Relaxed structures from a DFT study of a regular Al-O bond near the interface of amorphous Al2O3 on amorphous In3GaZn2O8

They can include metastable forms and reference structures, such as a clean host or a free molecule. Learned potentials proposed many of the starting structures, and made any amorphous part.

A reaction's end (Al52Ga10H2In30O158Zn20), relaxed in r2SCAN:
272
Lattice="11 0 0 0 11 0 0 0 26.1985" pbc="T T T"
O 0.366 10.128 0.189
In 8.3 3.494 0.307
O 7.515 9.442 0.258
In 2.529 3.754 0.605
O 5.564 7.109 0.618
Zn 6.88 0.202 0.821
Zn 3.552 0.374 0.765
O 9.256 5.177 0.981
Ga 5.732 5.22 1.058
In 3.483 7.443 1.088
In 9.381 9.135 1.121
O 5.95 3.168 1.157
O 1.335 7.768 1.172
O 3.85 5.203 1.419
In 0.109 6.055 1.429
Zn 0.034 2.473 1.573
O 9.167 2.255 1.704
O 3.281 9.699 1.717
O 3.297 2.063 1.907
Zn 1.341 9.744 1.941
O 1.033 4.005 2.266
O 9.432 7.493 2.435
O 5.848 0.108 2.462
O 0.86 0.829 2.544
O 8.852 10.546 2.585
Zn 8.468 5.706 2.678
In 5.323 2.126 2.82
O 6.537 5.613 2.765
O 3.958 7.277 3.147
Ga 2.342 1.559 3.449
Zn 4.124 5.197 3.41
Ga 10.341 0.13 3.494
Zn 8.866 2.753 3.52
In 4.316 9.486 3.534
O 0.588 6.536 3.623
O 0.245 9.467 3.621
O 7.161 1.984 3.948
O 9.451 4.524 4.016
Ga 10.198 7.745 4.134
O 4.714 3.547 4.237
O 6.17 8.931 4.215
In 7.284 10.707 4.165
O 3.585 0.415 4.26
In 0.661 4.456 4.317
Zn 2.341 7.146 4.281
O 10.029 1.519 4.606
In 6.442 6.893 4.566
O 2.67 5.314 4.834
O 1.787 2.599 4.86
O 8.555 7.145 5.05
O 2.994 8.748 5.193
Zn 1.211 9.491 5.345
O 8.859 10.159 5.59
In 6.356 2.89 5.653
O 6.875 5.001 5.693
O 10.874 8.116 5.902
Zn 4.346 0.516 6.038
O 6.399 0.508 6.007
In 3.209 3.874 6.146
In 8.982 5.026 6.064
O 0.125 4.851 6.318
O 5.209 6.96 6.287
In 9.147 1.042 6.475
Zn 1.222 1.571 6.459
O 4.565 2.372 6.634
O 8.178 2.973 6.779
O 1.288 10.655 6.831
In 8.903 8.427 6.875
Zn 0.43 6.585 7.062
In 3.938 8.308 7.102
Zn 5.896 5.493 7.324
O 10.667 1.892 7.488
O 4.335 10.344 7.619
O 2.162 2.831 7.68
O 9.405 6.453 7.668
O 1.849 7.792 7.821
O 7.206 8.776 8.045
In 6.463 10.795 8.032
O 4.234 4.711 8.091
Ga 0.978 9.491 8.189
O 8.399 0.575 8.428
In 4.011 2.571 8.72
O 10.223 9.193 8.782
O 5.984 1.748 8.927
In 7.835 2.788 8.885
O 6.912 4.841 8.927
In 0.415 2.973 9.014
O 4.407 8.094 9.246
Zn 8.715 5.629 9.272
O 9.549 3.88 9.723
Zn 2.401 7.504 9.741
O 1.842 9.686 9.818
In 3.975 10.14 9.876
In 6.614 8.225 9.98
O 3.297 1.111 10.068
In 4.978 5.175 10.059
In 9.306 0.101 10.229
O 6.095 10.271 10.229
O 1.916 3.551 10.322
Ga 10.236 8.066 10.307
O 10.885 1.385 10.412
O 0.605 6.877 10.433
O 8.576 7.23 10.435
Zn 1.506 0.433 10.686
O 4.703 3.251 10.751
Zn 6.037 1.643 10.941
O 8.026 1.741 10.904
O 3.315 6.252 10.958
O 6.083 6.53 11.177
In 1.518 5.168 11.536
Ga 3.118 2.626 11.609
O 9.966 9.504 11.552
In 9.361 3.056 11.862
O 3.685 9.519 12.005
Zn 7.929 6.391 12.153
In 4.499 7.484 12.281
O 2.106 1.232 12.373
O 10.875 4.345 12.534
O 7.949 4.522 12.552
H 1.355 6.908 12.628
O 5.229 1.282 12.671
O 6.231 8.632 12.653
O 2.838 4.028 12.82
Zn 5.446 10.387 12.797
H 1.961 6.638 12.993
O 9.998 1.476 13.264
Ga 9.915 8.949 13.346
O 8.672 7.579 13.527
Ga 0.812 1.406 13.627
In 2.421 9.456 13.663
O 0.568 8.306 13.907
O 3.422 7.563 14.014
Ga 5.828 2.094 14.199
O 5.632 3.94 14.182
Al 7.501 4.235 14.243
Al 0.03 4.279 14.279
Zn 3.776 4.496 14.347
O 7.642 2.438 14.471
In 7.088 8.553 14.578
O 1.215 10.893 14.583
O 6.281 10.497 14.652
O 0.849 2.815 14.779
O 9.355 9.951 14.825
O 1.148 5.485 14.86
O 9.414 4.553 14.957
In 9.087 1.113 15.2
Al 0.709 7.141 15.246
O 7.222 5.698 15.344
O 3.085 9.461 15.704
O 5.166 1.61 15.912
O 3.96 5.799 15.86
Al 3.645 7.701 15.883
O 5.578 7.695 15.919
Al 8.906 5.938 15.967
O 10.104 7.27 15.991
Al 6.071 0.098 16.274
O 2.9 3.54 16.276
Al 1.771 10.513 16.281
Al 5.692 5.853 16.368
Al 9.666 9.008 16.354
Al 2.199 5.251 16.526
O 1.942 7.145 16.466
Al 1.146 2.627 16.554
O 7.975 8.548 16.627
O 10.291 2.029 16.726
O 7.755 0.418 16.779
O 1.993 1.129 16.89
Al 4.428 2.896 16.951
O 0.225 9.723 16.954
O 0.487 4.252 17.147
O 5.65 4.192 17.209
O 5.438 9.891 17.39
Al 9.702 3.541 17.484
O 8.807 5.118 17.526
Al 6.44 8.292 17.491
O 7.944 2.866 17.875
O 6.566 6.415 17.947
O 3.933 7.785 17.894
Al 7.181 4.45 18.113
O 2.53 10.243 18.226
O 2.456 5.312 18.33
Al 7.852 1.203 18.357
O 4.135 2.026 18.444
Al 4.055 9.444 18.374
Al 2.472 1.121 18.722
Al 0.777 9.609 18.692
O 1.347 2.552 18.818
Al 2.659 6.969 18.827
Al 1.068 4.38 19.04
O 6.411 0.594 19.202
O 1.277 7.993 19.178
O 6.759 8.564 19.248
O 10.077 3.462 19.278
O 10.094 9.084 19.291
O 9.263 0.859 19.383
O 10.975 5.726 19.502
O 0.73 0.197 19.59
Al 10.816 1.843 19.577
Al 7.156 6.829 19.671
Al 5.005 1.55 19.948
O 7.425 4.756 19.873
Al 10.616 7.428 19.924
Al 9.364 5.037 20.018
O 8.863 6.814 20.043
O 4.48 9.401 20.159
Al 6.33 10.003 20.319
Al 9.427 10.34 20.291
O 3.301 0.885 20.405
O 3.389 6.79 20.457
O 1.83 4.293 20.839
O 5.839 2.86 20.928
O 5.881 6.421 20.862
O 7.922 10.199 21.108
Al 4.755 7.783 21.248
O 0.386 1.907 21.306
Al 6.06 4.672 21.29
O 5.507 0.386 21.426
Al 0.896 0.194 21.494
Al 3.736 10.494 21.509
Al 2.907 5.51 21.556
O 0.085 7.441 21.644
O 2.027 9.833 21.57
O 9.712 4.69 21.735
O 10.359 10.402 21.77
O 6.104 8.785 21.966
Al 1.368 3.105 22.06
O 4.316 4.594 22.172
Al 6.384 1.733 22.25
Al 1.657 8.152 22.385
Al 0.105 5.769 22.55
O 3.587 8.256 22.568
O 8.082 2.148 22.686
O 1.886 6.316 22.74
Al 7.517 9.491 22.669
O 7.111 4.784 22.808
Al 8.671 3.879 22.907
O 2.756 2.406 22.966
O 0.667 4.074 23.292
O 3.915 10.891 23.335
O 0.971 0.425 23.462
Al 4.098 3.432 23.502
O 8.952 8.846 23.486
Al 10.418 9.965 23.46
O 5.539 2.39 23.676
O 6.998 10.964 23.652
Al 2.607 0.892 23.895
O 0.719 8.793 23.875
O 10.117 5.958 24.002
O 4.977 6.383 24.093
Al 8.312 1.205 24.225
Al 6.526 5.705 24.233
Al 4.095 7.844 24.192
Al 5.342 10.73 24.378
O 9.258 3.508 24.546
Al 9.269 7.366 24.489
O 9.763 0.275 24.574
O 7.551 7.05 24.835
O 5.34 9.026 24.818
Al 10.957 4.097 24.892
Al 0.456 0.705 25.349
O 3.976 3.401 25.282
O 2.785 8.028 25.342
O 2.287 0.781 25.581
O 7.411 1.746 25.649
Al 5.646 2.586 25.596
O 6.558 4.545 25.569
Al 0.994 8.442 25.643
O 5.14 0.739 25.828
O 0.323 2.452 25.801
Al 6.526 8.154 25.82
O 10.221 7.849 25.88
O 1.036 5.029 25.97

A reaction's end (Al52Ga10H2In30O158Zn20), relaxed in r2SCAN:
272
Lattice="11 0 0 0 11 0 0 0 26.1985" pbc="T T T"
O 0.349 10.068 0.235
O 7.553 9.469 0.259
In 8.233 3.523 0.425
O 5.542 7.155 0.625
In 2.544 3.738 0.655
Zn 6.967 0.242 0.825
Zn 3.599 0.338 0.784
O 9.235 5.182 1.018
Ga 5.721 5.26 1.057
In 3.475 7.45 1.128
In 9.409 9.111 1.102
O 5.962 3.181 1.165
O 1.328 7.729 1.185
O 3.843 5.215 1.422
In 0.099 6.024 1.46
O 9.175 2.239 1.725
Zn 0.044 2.429 1.676
O 3.259 9.675 1.743
O 3.264 2.043 1.904
Zn 1.324 9.71 2.007
O 1.031 3.99 2.319
O 5.85 0.101 2.418
O 9.468 7.487 2.413
O 0.853 0.783 2.614
O 8.849 10.532 2.576
O 6.533 5.623 2.743
Zn 8.458 5.75 2.72
In 5.299 2.102 2.803
O 3.98 7.243 3.189
Zn 4.078 5.164 3.424
Ga 2.325 1.579 3.487
Zn 8.851 2.74 3.542
Ga 10.306 0.081 3.563
O 0.572 6.527 3.646
In 4.288 9.506 3.551
O 0.214 9.425 3.672
O 7.138 1.979 3.938
O 9.427 4.516 4.027
In 7.249 10.72 4.146
O 3.628 0.471 4.238
O 4.668 3.51 4.202
Ga 10.175 7.724 4.155
Zn 2.327 7.142 4.302
O 6.125 8.957 4.259
In 0.616 4.479 4.387
In 6.351 6.892 4.527
O 10.014 1.52 4.624
O 2.637 5.307 4.847
O 1.744 2.607 4.905
O 8.479 7.144 4.96
O 2.943 8.795 5.135
Zn 1.132 9.409 5.444
O 8.828 10.182 5.543
In 6.278 2.897 5.625
O 6.785 5 5.659
Zn 4.305 0.543 6.042
O 6.356 0.544 6.014
In 8.896 5.023 6.05
O 10.775 8.053 5.968
In 3.104 3.913 6.221
O 5.142 6.944 6.258
O 0.042 4.896 6.391
In 9.069 1.068 6.464
Zn 1.127 1.598 6.497
O 4.484 2.406 6.646
O 8.086 2.989 6.771
In 8.787 8.43 6.811
O 1.19 10.692 6.835
In 3.916 8.337 7.038
Zn 5.825 5.488 7.311
Zn 0.234 6.573 7.382
O 10.568 1.918 7.521
O 9.104 6.447 7.621
O 4.29 10.341 7.598
O 2.057 2.863 7.749
O 1.886 7.958 7.702
O 7.112 8.795 8.004
In 6.38 10.798 8.04
O 4.095 4.75 8.067
Ga 0.908 9.54 8.213
O 8.296 0.597 8.388
In 3.932 2.543 8.719
O 10.124 9.25 8.77
In 7.732 2.778 8.875
O 6.723 4.801 8.937
O 5.883 1.75 8.988
In 0.297 3.059 9.024
Zn 8.518 5.605 9.245
O 4.367 8.019 9.211
O 0.348 6.714 9.508
Zn 2.329 7.492 9.568
O 9.399 3.887 9.704
O 3.179 1.021 9.893
In 6.511 8.171 9.923
O 1.731 9.639 9.883
In 3.88 10.082 9.864
In 4.709 5.245 10.015
In 9.296 0.041 10.114
Ga 10.142 7.986 10.244
O 5.994 10.209 10.24
O 10.812 1.407 10.395
O 1.682 3.902 10.371
O 8.426 7.211 10.404
Zn 1.47 0.502 10.645
O 4.439 3.31 10.758
Zn 5.91 1.617 10.945
O 7.941 1.64 10.874
O 2.954 6.382 11.026
O 5.898 6.477 11.159
In 0.893 5.596 11.373
O 9.882 9.463 11.47
Ga 2.803 3.01 11.59
In 9.251 2.902 11.831
H 10.791 7.019 11.83
O 3.688 9.524 12.011
Zn 7.835 6.373 12.139
O 2.08 1.474 12.277
In 4.376 7.445 12.284
O 10.847 4.034 12.388
O 7.967 4.51 12.572
O 5.33 1.189 12.694
O 6.182 8.513 12.697
Zn 5.527 10.306 12.711
O 2.962 4.29 12.981
Ga 9.938 8.882 13.247
O 10.043 1.403 13.301
H 2.164 4.753 13.356
O 8.668 7.54 13.505
Ga 0.85 1.435 13.603
In 2.475 9.442 13.685
O 0.643 8.378 13.795
Al 10.953 4.226 14.118
O 1.003 5.597 14.062
O 3.403 7.514 14.055
Ga 5.96 1.959 14.21
O 5.741 3.813 14.191
Al 7.565 4.185 14.264
O 7.753 2.38 14.469
Zn 4.01 4.415 14.546
In 7.122 8.517 14.571
O 1.392 10.984 14.579
O 0.97 2.906 14.702
O 6.38 10.485 14.664
O 9.442 9.889 14.777
O 9.444 4.506 14.974
Al 0.802 7.05 14.959
In 9.165 1.024 15.208
O 7.274 5.671 15.351
O 10.236 7.218 15.842
O 3.092 9.392 15.752
Al 8.973 5.96 15.929
Al 3.664 7.64 15.896
O 5.28 1.563 15.952
O 4.086 5.781 15.972
O 5.647 7.693 15.965
Al 6.172 0.05 16.303
O 3.06 3.527 16.274
O 1.945 6.883 16.262
Al 9.803 8.934 16.267
Al 1.851 10.537 16.296
Al 5.808 5.873 16.432
Al 1.231 2.644 16.462
O 8.114 8.455 16.613
O 10.409 2.069 16.655
Al 2.391 5.19 16.727
O 7.857 0.371 16.809
O 2.061 1.165 16.905
O 0.301 9.725 16.938
Al 4.577 2.852 16.988
O 0.684 4.297 17.054
O 5.762 4.176 17.237
Al 9.793 3.559 17.417
O 5.517 9.847 17.41
O 8.904 5.139 17.504
Al 6.58 8.291 17.502
O 8.059 2.865 17.843
O 3.869 7.758 17.891
O 6.654 6.419 17.981
Al 7.293 4.442 18.125
O 2.602 10.271 18.228
Al 7.929 1.211 18.363
Al 4.101 9.415 18.363
O 4.215 2.037 18.482
O 2.567 5.3 18.481
Al 2.545 1.146 18.746
Al 0.835 9.629 18.687
O 1.445 2.584 18.878
Al 2.717 6.969 18.972
Al 1.121 4.375 19.115
O 6.476 0.613 19.185
O 10.202 3.495 19.203
O 1.335 8.01 19.174
O 6.845 8.566 19.261
O 10.16 9.103 19.299
O 9.341 0.887 19.385
O 0.042 5.76 19.453
O 0.797 0.216 19.585
Al 10.895 1.861 19.579
Al 7.22 6.829 19.708
O 7.513 4.753 19.879
Al 10.672 7.448 19.926
Al 5.081 1.561 19.994
Al 9.441 5.048 19.984
O 8.93 6.82 20.058
O 4.534 9.38 20.156
Al 6.38 10.012 20.311
Al 9.478 10.359 20.29
O 3.354 0.897 20.427
O 3.422 6.802 20.578
O 1.817 4.341 20.942
O 5.928 6.411 20.875
O 5.916 2.855 20.984
O 7.968 10.236 21.097
O 0.422 1.912 21.317
Al 6.13 4.657 21.333
Al 4.822 7.785 21.32
O 5.567 0.386 21.409
Al 0.946 0.199 21.495
Al 3.789 10.497 21.506
O 0.156 7.433 21.641
O 2.072 9.836 21.569
O 9.842 4.641 21.659
Al 2.935 5.519 21.677
O 10.406 10.409 21.766
O 6.166 8.802 21.983
Al 1.353 3.112 22.122
O 4.354 4.587 22.218
Al 6.501 1.696 22.326
Al 1.693 8.17 22.419
Al 0.11 5.767 22.559
O 3.619 8.292 22.606
O 8.162 2.296 22.711
Al 7.546 9.59 22.683
O 7.174 4.866 22.841
O 1.886 6.32 22.848
O 2.75 2.418 23.017
Al 8.808 4.098 22.996
O 3.968 10.923 23.317
O 0.63 4.058 23.375
O 1.001 0.422 23.458
Al 4.127 3.409 23.527
O 8.963 8.908 23.502
Al 10.438 10.008 23.466
O 7.015 0.092 23.592
O 5.573 2.398 23.703
O 9.803 5.894 23.792
Al 2.635 0.867 23.9
O 0.73 8.812 23.886
O 4.979 6.431 24.083
Al 4.117 7.9 24.236
Al 8.529 1.51 24.287
Al 6.526 5.759 24.251
Al 9.222 7.383 24.448
Al 5.396 10.797 24.372
O 9.819 0.329 24.601
O 9.322 3.36 24.624
O 5.361 9.092 24.835
O 7.525 7.11 24.864
Al 0.044 3.857 25.004
O 3.982 3.39 25.308
Al 0.516 0.613 25.4
O 2.792 8.039 25.37
O 2.332 0.628 25.576
Al 5.658 2.581 25.609
O 6.562 4.597 25.588
O 7.44 1.783 25.675
Al 0.999 8.406 25.653
O 5.165 0.762 25.845
O 10.243 7.774 25.822
Al 6.523 8.209 25.849
O 0.442 2.339 25.903
O 0.997 4.963 25.998

A reaction's end (Al52Ga10H2In30O158Zn20), relaxed in r2SCAN:
272
Lattice="11 0 0 0 11 0 0 0 26.1985" pbc="T T T"
O 7.537 9.476 0.247
O 0.333 10.072 0.208
In 8.236 3.519 0.401
In 2.551 3.751 0.644
O 5.54 7.163 0.624
Zn 6.935 0.239 0.817
Zn 3.593 0.344 0.776
O 9.222 5.185 1.01
Ga 5.728 5.273 1.051
In 3.465 7.457 1.104
In 9.393 9.112 1.087
O 5.971 3.193 1.153
O 1.314 7.735 1.159
O 3.851 5.221 1.418
In 0.087 6.032 1.423
Zn 0.044 2.425 1.628
O 9.176 2.243 1.714
O 3.271 9.678 1.736
O 3.289 2.043 1.909
Zn 1.336 9.721 1.958
O 1.035 3.984 2.27
O 5.848 0.114 2.431
O 9.443 7.493 2.412
O 0.861 0.795 2.563
O 8.85 10.527 2.571
Zn 8.457 5.729 2.72
In 5.328 2.123 2.799
O 6.524 5.636 2.758
O 3.937 7.267 3.165
Zn 4.127 5.195 3.423
Ga 10.323 0.098 3.51
Ga 2.337 1.551 3.469
Zn 8.867 2.738 3.538
O 0.573 6.518 3.616
O 0.24 9.444 3.627
In 4.289 9.467 3.564
O 7.16 1.975 3.94
O 9.441 4.513 4.019
Ga 10.193 7.737 4.123
O 4.712 3.532 4.205
O 6.155 8.927 4.209
In 7.266 10.706 4.152
O 3.558 0.389 4.264
In 0.651 4.444 4.318
Zn 2.316 7.131 4.293
O 10.046 1.512 4.605
In 6.419 6.892 4.577
O 2.659 5.299 4.828
O 1.772 2.59 4.882
O 8.541 7.136 5.016
O 2.951 8.737 5.209
Zn 1.18 9.497 5.37
In 6.317 2.885 5.632
O 8.848 10.171 5.568
O 6.854 5.002 5.688
O 10.848 8.105 5.899
Zn 4.303 0.517 6.042
O 6.336 0.496 5.976
In 8.964 4.998 6.07
In 3.147 3.902 6.199
O 0.116 4.854 6.308
O 5.151 6.932 6.269
In 9.172 1.049 6.474
Zn 1.177 1.603 6.514
O 4.518 2.387 6.615
O 8.137 2.956 6.748
In 8.881 8.418 6.85
O 1.174 10.672 6.849
Zn 0.395 6.577 7.069
In 3.893 8.276 7.112
Zn 5.863 5.485 7.323
O 10.618 2.002 7.518
O 4.287 10.319 7.608
O 2.128 2.841 7.729
O 9.367 6.434 7.66
O 1.803 7.778 7.838
O 7.153 8.746 7.971
In 6.427 10.77 7.991
O 4.178 4.725 8.085
Ga 0.941 9.478 8.202
O 8.364 0.545 8.372
In 3.999 2.556 8.706
O 10.184 9.159 8.78
O 5.956 1.719 8.901
In 7.796 2.772 8.854
O 6.84 4.825 8.918
In 0.392 3.02 9.107
O 4.362 8.045 9.236
Zn 8.646 5.604 9.262
O 9.456 3.856 9.72
Zn 2.327 7.485 9.778
O 1.815 9.668 9.823
In 6.564 8.18 9.905
In 3.943 10.123 9.864
O 3.258 1.098 10.025
In 4.859 5.186 10.063
In 9.285 0.05 10.151
O 6.064 10.222 10.18
Ga 10.188 8.031 10.319
O 10.852 1.342 10.381
O 1.877 3.711 10.377
O 8.505 7.223 10.395
O 0.582 6.881 10.521
Zn 1.485 0.426 10.675
O 4.662 3.238 10.723
Zn 5.976 1.617 10.913
O 7.967 1.648 10.864
O 3.229 6.288 11.052
O 6.02 6.517 11.153
O 9.882 9.499 11.504
Ga 3.032 2.698 11.564
In 1.475 5.268 11.823
In 9.243 2.919 11.862
O 3.697 9.537 11.996
H 10.004 5.807 12.116
Zn 7.827 6.406 12.144
O 2.099 1.26 12.335
In 4.468 7.489 12.291
O 10.924 3.886 12.426
H 10.057 6.431 12.514
O 7.945 4.518 12.567
O 5.286 1.245 12.676
O 6.203 8.597 12.681
O 2.917 4.036 12.844
Zn 5.474 10.363 12.786
O 9.999 1.366 13.301
Ga 9.894 8.994 13.298
O 8.629 7.63 13.501
Ga 0.82 1.43 13.601
In 2.426 9.466 13.637
O 0.592 8.36 13.704
O 0.938 5.635 14.01
O 3.373 7.53 13.999
Al 10.983 4.193 14.148
Ga 5.878 2.046 14.201
O 5.672 3.894 14.23
Al 7.516 4.208 14.253
Zn 3.837 4.478 14.368
O 7.692 2.409 14.456
In 7.089 8.546 14.589
O 1.284 10.935 14.583
O 6.32 10.492 14.67
O 0.926 2.85 14.76
O 9.401 9.933 14.831
Al 0.745 7.075 14.925
O 9.444 4.504 14.97
In 9.13 1.076 15.22
O 7.266 5.693 15.336
O 3.049 9.386 15.716
O 10.191 7.244 15.828
Al 3.619 7.637 15.847
O 5.224 1.586 15.931
O 4.032 5.768 15.892
Al 8.961 5.953 15.921
O 5.601 7.685 15.937
O 1.9 6.89 16.216
Al 6.12 0.079 16.299
O 2.987 3.528 16.297
Al 9.753 8.948 16.302
Al 1.802 10.518 16.271
Al 5.756 5.854 16.376
Al 1.214 2.638 16.521
O 8.064 8.477 16.626
O 10.369 2.059 16.708
Al 2.354 5.197 16.69
O 7.805 0.405 16.796
O 2.042 1.135 16.889
O 0.269 9.711 16.945
Al 4.52 2.877 16.962
O 0.621 4.319 17.04
O 5.717 4.188 17.218
Al 9.761 3.579 17.409
O 5.477 9.852 17.393
O 8.871 5.158 17.504
Al 6.523 8.281 17.488
O 8.02 2.89 17.839
O 3.835 7.755 17.862
O 6.604 6.417 17.957
Al 7.247 4.467 18.106
O 2.571 10.258 18.229
Al 4.069 9.408 18.347
Al 7.893 1.234 18.35
O 2.524 5.314 18.447
O 4.186 2.042 18.46
Al 2.522 1.138 18.718
Al 0.813 9.629 18.682
O 1.408 2.586 18.804
Al 2.686 6.973 18.949
Al 1.083 4.388 19.084
O 6.444 0.62 19.172
O 10.175 3.508 19.197
O 1.304 8.009 19.171
O 6.796 8.564 19.247
O 10.129 9.11 19.289
O 9.303 0.899 19.374
Al 10.863 1.865 19.542
O 0.011 5.77 19.453
O 0.765 0.223 19.565
Al 7.184 6.831 19.688
O 7.475 4.766 19.865
Al 10.636 7.456 19.917
Al 5.05 1.571 19.973
Al 9.406 5.057 19.968
O 8.895 6.83 20.04
O 4.503 9.386 20.143
Al 6.349 10.02 20.29
Al 9.449 10.371 20.274
O 3.321 0.908 20.411
O 3.401 6.804 20.552
O 1.809 4.332 20.902
O 5.901 6.42 20.868
O 5.887 2.864 20.967
O 7.939 10.234 21.077
O 0.41 1.923 21.281
Al 6.105 4.667 21.316
Al 4.794 7.794 21.298
O 5.537 0.395 21.393
Al 0.924 0.21 21.471
Al 3.762 10.507 21.488
O 9.804 4.655 21.646
Al 2.912 5.519 21.645
O 0.117 7.447 21.633
O 2.046 9.842 21.553
O 10.379 10.426 21.75
O 6.132 8.811 21.976
Al 1.344 3.116 22.093
O 4.332 4.597 22.206
Al 6.473 1.706 22.302
Al 1.667 8.172 22.396
Al 0.079 5.774 22.538
O 3.591 8.288 22.588
O 8.137 2.296 22.691
Al 7.521 9.589 22.664
O 7.149 4.867 22.828
O 1.857 6.321 22.811
O 2.735 2.427 23.006
Al 8.779 4.089 22.977
O 0.612 4.062 23.34
O 3.949 10.925 23.302
O 0.986 0.433 23.442
Al 10.413 10.008 23.444
Al 4.111 3.419 23.515
O 8.94 8.909 23.482
O 7 0.095 23.578
O 5.556 2.403 23.689
O 9.795 5.899 23.79
Al 2.621 0.875 23.887
O 0.708 8.817 23.868
O 4.958 6.434 24.09
Al 6.509 5.764 24.238
Al 4.1 7.906 24.216
Al 8.498 1.494 24.262
Al 9.204 7.387 24.431
Al 5.378 10.801 24.356
O 9.798 0.326 24.579
O 9.306 3.363 24.602
O 7.508 7.117 24.848
O 5.343 9.097 24.823
Al 0.033 3.863 24.97
O 3.976 3.396 25.299
Al 0.501 0.615 25.368
O 2.775 8.047 25.351
O 2.321 0.633 25.565
Al 5.653 2.589 25.596
O 6.558 4.605 25.576
Al 0.982 8.412 25.63
O 7.427 1.785 25.66
O 5.156 0.766 25.833
O 10.223 7.777 25.811
Al 6.508 8.215 25.834
O 0.424 2.341 25.864
O 0.991 4.963 25.97
